Relaxed structures from a DFT study of a vacancy of O at the head-to-tail 90° domain wall on (101) in tetragonal PbTiO3

They can include metastable forms and reference structures, such as a clean host or a free molecule. Learned potentials proposed many of the starting structures, and made any amorphous part.

The defect with the wall at one place (O155Pb52Ti52, charge +2), relaxed in r2SCAN+rVV10:
259
Lattice="5.7218 7.7498 0 -5.7218 7.7498 0 3.3436 -0.0001 37.0891" pbc="T T T"
O -4.184 5.813 0.426
O 1.538 5.813 0.426
O -4.184 9.688 0.426
O 1.538 9.688 0.426
O -1.319 1.938 0.488
O -1.319 5.813 0.488
O -1.319 9.688 0.488
O -1.319 13.563 0.488
O 0.13 3.876 1.855
O 0.13 7.751 1.855
O 5.852 7.751 1.855
O 0.13 11.626 1.855
Ti -0.061 1.938 2.103
Ti -0.061 5.813 2.103
Ti -0.061 9.688 2.103
Ti -0.061 13.563 2.103
Pb 2.706 3.876 2.227
Pb -3.016 7.751 2.227
Pb 2.705 7.751 2.228
Pb 2.706 11.625 2.227
O 1.476 1.939 3.291
O -1.381 5.813 3.304
O 1.476 5.813 3.292
O 4.342 5.814 3.305
O -1.381 9.688 3.304
O 1.476 9.689 3.292
O 4.342 9.688 3.305
O 1.476 13.562 3.291
O 2.79 3.876 4.713
O -2.933 7.751 4.712
O 2.788 7.751 4.712
O 2.79 11.625 4.713
Ti -3.196 5.813 4.964
Ti 2.525 5.814 4.965
Ti -3.196 9.688 4.964
Ti 2.525 9.688 4.965
Pb -0.453 3.875 5.057
Pb -0.453 7.751 5.057
Pb 5.268 7.751 5.057
Pb -0.453 11.627 5.057
O -1.63 5.815 6.149
O -1.63 9.687 6.149
O 1.226 1.939 6.157
O 1.225 5.812 6.159
O 4.091 5.815 6.151
O 1.225 9.689 6.159
O 4.091 9.687 6.151
O 1.225 13.563 6.157
O -0.325 3.875 7.58
O -0.322 7.751 7.584
O 5.4 7.751 7.584
O -0.325 11.626 7.58
Ti -0.598 1.938 7.814
Ti -0.597 5.812 7.811
Ti -0.597 9.689 7.811
Ti -0.599 13.564 7.814
Pb 2.139 3.877 7.914
Pb -3.583 7.751 7.913
Pb 2.14 7.751 7.918
Pb 2.139 11.624 7.914
O 0.982 1.944 9.005
O -1.891 5.813 9.016
O 0.98 5.81 9.009
O 3.832 5.815 9.021
O -1.891 9.689 9.016
O 0.98 9.692 9.009
O 3.832 9.687 9.021
O 0.982 13.558 9.005
O 2.29 3.878 10.445
O -3.437 7.751 10.43
O 2.282 7.751 10.433
O 2.29 11.624 10.445
Ti 2.014 1.939 10.664
Pb -0.971 3.875 10.741
Ti 2.014 5.815 10.669
Pb -0.974 7.75 10.729
Ti 2.014 9.687 10.67
Pb -0.971 11.625 10.741
Ti 2.014 13.562 10.664
Pb 4.746 7.75 10.752
O 0.715 1.932 11.87
O -2.122 5.823 11.852
O 0.714 5.816 11.875
O 3.597 5.828 11.865
O -2.122 9.678 11.852
O 0.714 9.685 11.875
O 3.597 9.674 11.865
O 0.714 13.569 11.87
O -0.805 3.871 13.262
O -0.794 7.75 13.296
O 4.932 7.751 13.324
O -0.806 11.63 13.262
Ti -1.014 5.819 13.484
Ti 4.708 5.793 13.495
Ti -1.014 9.681 13.483
Ti 4.708 9.707 13.496
Pb 1.737 3.879 13.598
Pb -3.988 7.749 13.554
Pb 1.72 7.75 13.593
Pb 1.737 11.62 13.599
O 0.537 1.96 14.682
O -2.328 5.767 14.722
O 0.513 5.768 14.696
O 3.386 5.801 14.741
O -2.328 9.735 14.722
O 0.512 9.733 14.696
O 3.386 9.701 14.741
O 0.536 13.543 14.682
O -3.812 7.75 16.012
O 1.883 7.751 16.041
O 1.892 3.886 16.157
Pb 4.84 7.747 16.175
O 1.892 11.616 16.156
Ti 1.905 1.917 16.334
Pb -0.866 4.072 16.272
Pb -0.867 11.425 16.272
Ti 1.906 13.581 16.335
Ti 1.998 5.825 16.363
Pb -0.884 7.749 16.389
Ti 1.999 9.674 16.363
O 0.42 1.767 17.522
O -2.393 5.83 17.486
O 0.467 5.838 17.497
O -2.393 9.671 17.485
O 0.467 9.663 17.497
O 0.42 13.734 17.522
O 3.39 5.978 17.566
O 3.39 9.524 17.566
O -0.903 3.923 18.881
O -0.903 7.75 18.888
O -0.903 11.577 18.881
Ti 4.92 5.6 19.057
Ti 4.92 9.901 19.057
Ti -0.735 5.876 19.172
Ti -0.735 9.625 19.172
Pb 2.15 3.788 19.308
Pb -3.558 7.75 19.284
Pb 2.087 7.75 19.294
Pb 2.149 11.712 19.309
O 0.559 1.881 20.219
O 0.558 13.619 20.219
O -2.266 5.815 20.315
O 0.606 5.831 20.327
O 3.501 5.942 20.274
O 3.501 9.559 20.274
O -2.266 9.685 20.315
O 0.606 9.669 20.327
O 2.174 3.881 21.685
O -3.561 7.75 21.744
O 2.174 11.62 21.685
O 2.119 7.75 21.758
Ti 2.401 1.928 22.045
Ti 2.39 5.822 22.014
Ti 2.39 9.679 22.014
Ti 2.401 13.572 22.045
Pb 5.347 7.75 22.137
Pb -0.367 3.876 22.195
Pb -0.36 7.75 22.209
Pb -0.367 11.625 22.195
O 0.849 1.959 23.171
O -2.002 5.806 23.199
O 0.856 5.792 23.192
O 3.717 5.812 23.164
O -2.002 9.695 23.198
O 0.856 9.709 23.192
O 3.717 9.688 23.165
O 0.849 13.542 23.171
O -0.452 3.872 24.615
O -0.429 7.75 24.62
O 5.284 7.75 24.586
O -0.452 11.629 24.615
Ti -0.201 5.809 24.919
Ti 5.515 5.82 24.906
Ti -0.201 9.692 24.919
Ti 5.515 9.681 24.906
Pb 2.761 7.751 25.044
Pb 2.762 3.879 25.054
Pb -2.96 7.75 25.066
Pb 2.762 11.622 25.054
O 1.116 1.931 26.061
O -1.752 5.815 26.073
O 1.119 5.807 26.076
O 3.966 5.823 26.061
O -1.752 9.686 26.073
O 1.119 9.694 26.076
O 3.966 9.678 26.061
O 1.116 13.569 26.062
O 2.671 3.876 27.492
O -3.053 7.751 27.498
O 2.662 7.751 27.493
O 2.671 11.625 27.492
Ti 2.911 1.94 27.789
Ti 2.906 5.815 27.784
Ti 2.906 9.686 27.784
Ti 2.911 13.562 27.789
Pb 0.157 3.873 27.922
Pb 0.158 7.751 27.922
Pb 5.878 7.751 27.922
Pb 0.157 11.628 27.922
O 1.354 1.94 28.945
O 1.354 5.811 28.947
O 4.225 5.815 28.946
O 1.354 9.69 28.947
O 4.225 9.686 28.946
O 1.354 13.561 28.945
O -1.495 5.811 28.954
O -1.495 9.69 28.954
O 0.048 3.875 30.372
O 0.05 7.751 30.372
O 5.772 7.751 30.371
O 0.048 11.627 30.372
Ti 0.292 5.813 30.655
Ti 6.014 5.813 30.656
Ti 0.292 9.688 30.655
Ti 6.014 9.688 30.656
Pb 3.268 3.877 30.782
Pb -2.454 7.751 30.783
Pb 3.267 7.751 30.781
Pb 3.268 11.624 30.782
O 1.607 1.938 31.825
O -1.267 5.813 31.821
O 1.606 5.813 31.825
O 4.454 5.814 31.819
O -1.267 9.688 31.821
O 1.606 9.689 31.825
O 4.454 9.687 31.819
O 1.607 13.563 31.825
O 3.143 3.876 33.245
O -2.579 7.751 33.245
O 3.142 7.751 33.245
O 3.143 11.625 33.245
Ti 3.381 1.939 33.519
Ti 3.381 5.814 33.519
Ti 3.381 9.688 33.519
Ti 3.381 13.563 33.519
Pb 0.645 3.876 33.633
Pb 0.645 7.751 33.633
Pb 6.367 7.751 33.634
Pb 0.645 11.625 33.633
O 1.82 1.938 34.684
O -1.028 5.813 34.701
O 1.82 5.813 34.684
O 4.694 5.814 34.701
O -1.028 9.688 34.701
O 1.82 9.688 34.684
O 4.694 9.688 34.701
O 1.82 13.563 34.684
O 0.49 3.876 36.096
O 0.49 7.751 36.096
O 6.212 7.751 36.096
O 0.49 11.626 36.096
Ti 0.674 5.813 36.376
Ti 6.396 5.813 36.376
Ti 0.674 9.688 36.376
Ti 6.396 9.688 36.376
Pb 3.66 3.876 36.458
Pb -2.062 7.751 36.458
Pb 3.66 7.751 36.458
Pb 3.66 11.625 36.458

The defect with the wall at one place (O155Pb52Ti52, charge +2), relaxed in r2SCAN+rVV10 with forces of up to 0.15 eV/Å left:
259
Lattice="5.7218 7.7498 0 -5.7218 7.7498 0 3.1135 -0.0001 37.0891" pbc="T T T"
O 1.311 1.938 0.423
O 1.311 5.813 0.423
O 1.311 9.688 0.423
O 1.311 13.563 0.423
O -1.546 5.814 0.484
O 4.176 5.813 0.485
O -1.546 9.688 0.484
O 4.176 9.688 0.485
O -0.097 3.876 1.851
O -0.097 7.751 1.852
O 5.626 7.751 1.852
O -0.097 11.626 1.851
Ti -0.287 1.938 2.096
Ti -0.288 5.813 2.097
Ti -0.288 9.688 2.097
Ti -0.288 13.563 2.096
Pb 2.479 3.876 2.219
Pb -3.243 7.751 2.218
Pb 2.478 7.751 2.219
Pb 2.479 11.625 2.219
O 1.249 1.939 3.286
O -1.607 5.813 3.3
O 1.249 5.813 3.287
O 4.116 5.814 3.3
O -1.607 9.688 3.3
O 1.249 9.689 3.287
O 4.116 9.688 3.3
O 1.249 13.563 3.286
O 2.564 3.876 4.709
O -3.159 7.751 4.707
O 2.562 7.751 4.708
O 2.564 11.625 4.709
Pb -0.681 3.875 5.047
Ti -3.423 5.813 4.956
Ti 2.298 5.814 4.958
Pb -0.681 7.751 5.047
Pb 5.041 7.751 5.048
Ti -3.423 9.688 4.956
Ti 2.298 9.688 4.958
Pb -0.681 11.627 5.047
O -1.856 5.815 6.144
O 3.865 5.815 6.145
O -1.856 9.687 6.144
O 3.865 9.687 6.145
O 0.999 1.939 6.152
O 0.999 5.813 6.154
O 0.999 9.689 6.154
O 0.999 13.563 6.152
O -0.55 3.876 7.575
O -0.547 7.751 7.579
O 5.175 7.751 7.579
O -0.55 11.626 7.575
Ti -0.824 5.813 7.802
Ti 4.897 5.814 7.805
Ti -0.824 9.689 7.802
Ti 4.897 9.688 7.805
Pb 1.912 3.876 7.906
Pb -3.81 7.751 7.905
Pb 1.912 7.751 7.908
Pb 1.912 11.626 7.906
O 0.756 1.944 9
O -2.115 5.813 9.01
O 0.754 5.81 9.004
O 3.607 5.816 9.015
O -2.115 9.689 9.01
O 0.754 9.692 9.004
O 3.607 9.686 9.015
O 0.756 13.558 9
O 2.064 3.878 10.44
O -3.664 7.751 10.425
O 2.056 7.751 10.428
O 2.064 11.624 10.44
Ti 1.786 1.939 10.658
Pb -1.2 3.876 10.729
Ti 1.783 5.815 10.661
Pb -1.203 7.751 10.719
Pb 4.519 7.751 10.735
Ti 1.783 9.687 10.661
Pb -1.2 11.625 10.729
Ti 1.786 13.563 10.658
O -2.348 5.824 11.848
O -2.348 9.677 11.847
O 0.487 1.933 11.864
O 0.485 5.814 11.868
O 3.37 5.828 11.858
O 0.484 9.688 11.868
O 3.37 9.674 11.858
O 0.487 13.569 11.864
O -1.032 3.874 13.262
O -1.018 7.751 13.291
O 4.712 7.751 13.321
O -1.032 11.627 13.262
Ti -1.244 5.819 13.47
Ti 4.465 5.798 13.479
Ti -1.244 9.682 13.47
Ti 4.465 9.703 13.479
Pb 1.48 3.878 13.6
Pb -4.244 7.75 13.566
Pb 1.468 7.75 13.595
Pb 1.48 11.622 13.6
O 0.316 1.975 14.682
O -2.55 5.777 14.706
O 0.299 5.777 14.704
O 3.168 5.806 14.727
O -2.55 9.724 14.706
O 0.299 9.725 14.703
O 3.167 9.696 14.726
O 0.316 13.527 14.682
O -4.097 7.751 16.034
O 1.622 7.751 16.035
O 1.67 3.891 16.158
Pb 4.261 7.749 16.188
O 1.669 11.61 16.157
Ti 1.462 1.912 16.348
Pb -1.467 4.037 16.272
Pb -1.465 11.462 16.271
Ti 1.462 13.588 16.348
Ti 1.534 5.819 16.369
Pb -1.451 7.749 16.38
Ti 1.535 9.68 16.369
O -2.747 5.837 17.473
O 0.115 5.83 17.526
O 5.778 5.948 17.528
O 5.778 9.553 17.529
O -2.747 9.664 17.473
O 0.115 9.671 17.526
O 3.033 5.996 17.572
O 3.033 9.507 17.572
O 4.385 3.824 18.897
O -1.31 7.75 18.895
O 4.385 11.677 18.897
Ti 4.502 5.597 19.056
Ti 4.502 9.904 19.056
Ti -1.132 5.878 19.174
Ti -1.132 9.622 19.174
Pb 1.765 3.781 19.32
Pb -3.946 7.75 19.305
Pb 1.71 7.749 19.287
Pb 1.765 11.718 19.32
O 5.849 5.896 20.221
O 5.849 9.605 20.221
O 3.041 1.928 20.321
O 0.188 5.831 20.344
O 3.076 5.926 20.282
O 3.077 9.574 20.282
O 0.188 9.67 20.343
O 3.041 13.572 20.321
O 1.758 3.874 21.695
O 1.759 11.626 21.695
O 1.714 7.75 21.769
O 7.473 7.75 21.758
Ti 1.991 5.822 22.022
Ti 1.99 9.678 22.022
Ti 2.006 1.928 22.059
Pb 4.961 7.75 22.133
Ti 2.006 13.572 22.059
Pb -0.754 3.873 22.199
Pb -0.747 7.75 22.211
Pb -0.754 11.627 22.199
O 3.318 1.946 23.214
O 0.449 5.791 23.201
O 3.309 5.808 23.177
O 6.166 5.795 23.181
O 0.449 9.709 23.201
O 3.309 9.692 23.177
O 6.166 9.705 23.181
O 3.318 13.554 23.214
O 4.86 3.88 24.624
O 4.87 7.75 24.599
O -0.839 7.75 24.63
O 4.86 11.62 24.624
Ti -0.614 5.808 24.925
Ti 5.103 5.82 24.913
Ti -0.614 9.692 24.925
Ti 5.103 9.68 24.913
Pb 2.353 7.75 25.047
Pb 2.352 3.88 25.058
Pb -3.369 7.75 25.073
Pb 2.352 11.62 25.058
O 3.555 1.936 26.081
O 0.705 5.806 26.085
O 3.551 5.821 26.069
O 6.423 5.82 26.071
O 0.705 9.694 26.085
O 3.551 9.679 26.069
O 6.423 9.68 26.071
O 3.555 13.564 26.081
O 2.247 3.875 27.498
O 2.238 7.75 27.498
O 7.968 7.75 27.504
O 2.247 11.625 27.498
Ti 2.484 1.94 27.792
Ti 2.479 5.815 27.787
Ti 2.479 9.686 27.787
Ti 2.484 13.561 27.792
Pb -0.269 3.873 27.922
Pb -0.268 7.75 27.921
Pb 5.452 7.75 27.922
Pb -0.269 11.627 27.922
O 3.798 1.94 28.96
O 0.925 5.811 28.951
O 3.796 5.815 28.952
O 6.647 5.811 28.95
O 0.925 9.689 28.951
O 3.796 9.685 28.952
O 6.647 9.689 28.95
O 3.798 13.561 28.96
O 5.333 3.876 30.374
O -0.388 7.75 30.374
O 5.334 7.75 30.373
O 5.333 11.624 30.374
Ti -0.148 5.812 30.654
Ti 5.575 5.813 30.654
Ti -0.148 9.688 30.654
Ti 5.575 9.688 30.654
Pb 2.829 3.877 30.778
Pb -2.893 7.75 30.78
Pb 2.828 7.75 30.777
Pb 2.829 11.624 30.778
O 4.013 1.938 31.822
O 1.165 5.812 31.827
O 4.013 5.814 31.82
O 6.887 5.813 31.827
O 1.165 9.688 31.827
O 4.013 9.687 31.821
O 6.887 9.688 31.827
O 4.013 13.563 31.822
O 2.694 3.876 33.244
O 2.694 7.75 33.244
O 8.416 7.75 33.245
O 2.694 11.625 33.244
Ti 2.931 1.938 33.515
Ti 2.931 5.813 33.515
Ti 2.931 9.688 33.515
Ti 2.931 13.563 33.515
Pb 0.197 3.876 33.627
Pb 0.197 7.75 33.627
Pb 5.919 7.75 33.628
Pb 0.197 11.625 33.627
O 4.242 1.938 34.701
O 1.368 5.813 34.682
O 4.242 5.813 34.7
O 7.09 5.813 34.683
O 1.368 9.688 34.682
O 4.242 9.688 34.7
O 7.09 9.688 34.683
O 4.242 13.563 34.701
O 5.755 3.876 36.094
O 0.033 7.751 36.093
O 5.755 7.751 36.093
O 5.755 11.625 36.093
Ti 0.218 5.813 36.37
Ti 5.94 5.813 36.37
Ti 0.218 9.688 36.37
Ti 5.94 9.688 36.37
Pb 3.206 3.876 36.45
Pb -2.516 7.751 36.45
Pb 3.206 7.751 36.45
Pb 3.206 11.625 36.45

The defect with the wall at one place (O155Pb52Ti52, charge +2), relaxed in r2SCAN+rVV10 with forces of up to 0.10 eV/Å left:
259
Lattice="5.7218 7.7498 0 -5.7218 7.7498 0 2.8701 -0.0001 37.0891" pbc="T T T"
O 1.328 1.938 0.424
O 1.328 5.813 0.425
O 1.328 9.688 0.425
O 1.328 13.563 0.425
O -1.528 5.814 0.484
O 4.194 5.813 0.484
O -1.528 9.688 0.484
O 4.194 9.688 0.484
O -0.076 3.876 1.852
O -0.076 7.751 1.852
O 5.647 7.751 1.852
O -0.076 11.625 1.852
Ti -0.268 1.938 2.094
Ti -0.269 5.813 2.094
Ti -0.269 9.688 2.094
Ti -0.268 13.563 2.094
Pb 2.495 3.876 2.215
Pb -3.227 7.75 2.214
Pb 2.494 7.751 2.215
Pb 2.495 11.625 2.215
O 1.271 1.939 3.284
O -1.585 5.813 3.299
O 1.271 5.813 3.285
O 4.137 5.814 3.3
O -1.585 9.688 3.299
O 1.271 9.689 3.285
O 4.137 9.687 3.3
O 1.271 13.562 3.284
O 2.59 3.876 4.706
O -3.132 7.751 4.704
O 2.588 7.751 4.705
O 2.591 11.625 4.706
Pb -0.654 3.874 5.04
Ti -3.396 5.813 4.951
Ti 2.325 5.813 4.953
Pb -0.654 7.751 5.04
Pb 5.067 7.751 5.041
Ti -3.396 9.688 4.951
Ti 2.325 9.688 4.953
Pb -0.654 11.627 5.04
O 1.029 1.939 6.15
O -1.827 5.815 6.138
O 3.894 5.815 6.14
O -1.827 9.686 6.138
O 3.894 9.686 6.14
O 1.029 13.563 6.15
O 1.028 5.812 6.151
O 1.028 9.689 6.151
O -0.517 3.875 7.568
O -0.514 7.751 7.573
O 5.208 7.751 7.573
O -0.517 11.626 7.568
Ti -0.791 1.938 7.796
Ti -0.79 5.812 7.793
Ti -0.79 9.689 7.793
Ti -0.791 13.563 7.796
Pb 1.946 3.875 7.897
Pb -3.776 7.75 7.895
Pb 1.947 7.751 7.9
Pb 1.946 11.626 7.897
O 0.788 1.943 8.995
O -2.081 5.813 9.002
O 0.788 5.809 8.997
O 3.641 5.815 9.007
O -2.081 9.689 9.002
O 0.788 9.693 8.997
O 3.641 9.686 9.007
O 0.788 13.558 8.995
O 2.104 3.877 10.432
O -3.623 7.75 10.415
O 2.095 7.75 10.419
O 2.104 11.624 10.432
Ti 1.821 1.937 10.648
Ti 1.819 5.813 10.65
Ti 1.819 9.688 10.65
Ti 1.821 13.564 10.648
Pb -1.163 3.873 10.718
Pb -1.166 7.75 10.706
Pb 4.556 7.751 10.728
Pb -1.163 11.628 10.718
O -2.308 5.825 11.834
O 3.411 5.828 11.844
O -2.308 9.676 11.834
O 3.411 9.673 11.844
O 0.533 1.933 11.861
O 0.529 5.813 11.863
O 0.529 9.688 11.863
O 0.534 13.568 11.862
O -0.995 3.874 13.251
O -0.979 7.75 13.284
O 4.747 7.75 13.312
O -0.995 11.626 13.251
Ti -1.238 5.817 13.456
Ti 4.474 5.8 13.472
Ti -1.239 9.684 13.456
Ti 4.474 9.701 13.472
Pb 1.479 3.869 13.593
Pb -4.246 7.751 13.589
Pb 1.47 7.751 13.576
Pb 1.479 11.632 13.593
O 0.334 1.979 14.691
O -2.529 5.778 14.688
O 0.32 5.774 14.701
O 3.188 5.804 14.709
O -2.529 9.722 14.688
O 0.321 9.726 14.701
O 3.188 9.696 14.709
O 0.334 13.521 14.692
O 1.608 7.75 16.029
O -4.123 7.75 16.072
O 1.662 3.895 16.181
Pb 4.127 7.751 16.207
O 1.662 11.606 16.181
Pb -1.597 4.017 16.288
Pb -1.598 11.486 16.289
Ti 1.357 1.922 16.381
Ti 1.4 5.826 16.358
Pb -1.608 7.751 16.389
Ti 1.4 9.676 16.358
Ti 1.357 13.579 16.381
O -2.783 5.835 17.487
O 0.061 5.828 17.54
O -2.783 9.665 17.487
O 0.062 9.672 17.54
O -0.004 1.845 17.553
O 5.718 5.906 17.553
O 2.979 6.029 17.586
O 2.979 9.469 17.587
O 4.258 3.834 18.908
O -1.423 7.75 18.911
O 4.257 11.667 18.908
Ti 4.247 5.604 19.062
Ti 4.247 9.896 19.062
Ti -1.421 5.877 19.19
Ti -1.422 9.624 19.19
Pb 1.455 3.86 19.334
Pb 1.403 7.752 19.281
Pb 7.175 7.751 19.318
Pb 1.456 11.644 19.334
O 5.6 6.026 20.221
O 5.599 9.472 20.22
O 2.831 1.935 20.344
O -0.025 5.812 20.331
O 2.825 5.848 20.295
O -0.025 9.687 20.331
O 2.824 9.652 20.295
O 2.831 13.566 20.344
O 1.469 3.854 21.7
O 1.469 11.647 21.7
O 1.476 7.75 21.756
O 7.245 7.75 21.769
Ti 1.717 5.819 22.02
Ti 1.717 9.683 22.019
Ti 1.743 1.925 22.07
Pb 4.698 7.751 22.112
Ti 1.742 13.577 22.07
Pb -1.028 3.873 22.205
Pb -1.013 7.751 22.207
Pb -1.028 11.628 22.205
O 3.054 1.956 23.226
O 0.177 5.796 23.195
O 3.029 5.793 23.182
O 5.901 5.813 23.188
O 0.177 9.705 23.195
O 3.029 9.708 23.182
O 5.901 9.688 23.187
O 3.054 13.545 23.225
O 4.6 3.881 24.621
O -1.11 7.75 24.627
O 4.592 7.75 24.619
O 4.6 11.62 24.621
Ti -0.883 5.808 24.924
Ti 4.84 5.826 24.914
Ti -0.883 9.693 24.924
Ti 4.84 9.675 24.914
Pb 2.09 7.751 25.044
Pb 2.087 3.886 25.059
Pb -3.634 7.75 25.076
Pb 2.086 11.615 25.058
O 3.292 1.939 26.084
O 0.438 5.807 26.082
O 3.284 5.814 26.07
O 6.157 5.823 26.076
O 0.439 9.694 26.082
O 3.284 9.687 26.07
O 6.157 9.678 26.075
O 3.292 13.562 26.084
O 1.981 3.875 27.503
O 1.979 7.75 27.497
O 7.707 7.75 27.506
O 1.981 11.626 27.503
Ti 2.225 1.941 27.794
Ti 2.22 5.815 27.786
Ti 2.22 9.686 27.786
Ti 2.225 13.56 27.794
Pb -0.528 3.873 27.921
Pb -0.527 7.75 27.92
Pb 5.193 7.75 27.922
Pb -0.528 11.628 27.921
O 0.665 5.813 28.949
O 0.665 9.688 28.949
O 3.538 1.941 28.962
O 3.535 5.815 28.954
O 6.387 5.813 28.951
O 3.535 9.686 28.953
O 6.387 9.687 28.951
O 3.538 13.56 28.962
O 5.08 3.877 30.375
O -0.642 7.75 30.376
O 5.08 7.75 30.377
O 5.08 11.624 30.375
Ti -0.397 5.813 30.654
Ti 5.326 5.813 30.656
Ti -0.397 9.688 30.654
Ti 5.326 9.688 30.656
Pb 2.581 3.877 30.778
Pb -3.141 7.75 30.779
Pb 2.58 7.75 30.777
Pb 2.581 11.624 30.778
O 3.765 1.939 31.823
O 0.916 5.813 31.826
O 3.764 5.813 31.822
O 6.639 5.813 31.828
O 0.916 9.688 31.826
O 3.764 9.688 31.822
O 6.639 9.688 31.828
O 3.765 13.562 31.823
O 2.453 3.876 33.248
O 2.453 7.75 33.247
O 8.176 7.75 33.248
O 2.453 11.625 33.247
Ti 2.694 1.938 33.516
Ti 2.694 5.813 33.516
Ti 2.694 9.688 33.516
Ti 2.694 13.563 33.516
Pb -0.04 3.876 33.627
Pb -0.04 7.75 33.627
Pb 5.682 7.75 33.628
Pb -0.04 11.625 33.627
O 4.006 1.938 34.702
O 1.132 5.813 34.683
O 4.006 5.813 34.701
O 6.854 5.813 34.684
O 1.132 9.688 34.683
O 4.006 9.688 34.701
O 6.854 9.688 34.684
O 4.006 13.563 34.702
O 5.526 3.876 36.096
O -0.196 7.75 36.096
O 5.526 7.751 36.096
O 5.526 11.625 36.096
Pb 2.975 3.876 36.449
Ti -0.01 5.813 36.371
Ti 5.712 5.813 36.371
Pb -2.746 7.75 36.449
Pb 2.976 7.75 36.449
Ti -0.01 9.688 36.371
Ti 5.712 9.688 36.371
Pb 2.975 11.625 36.449
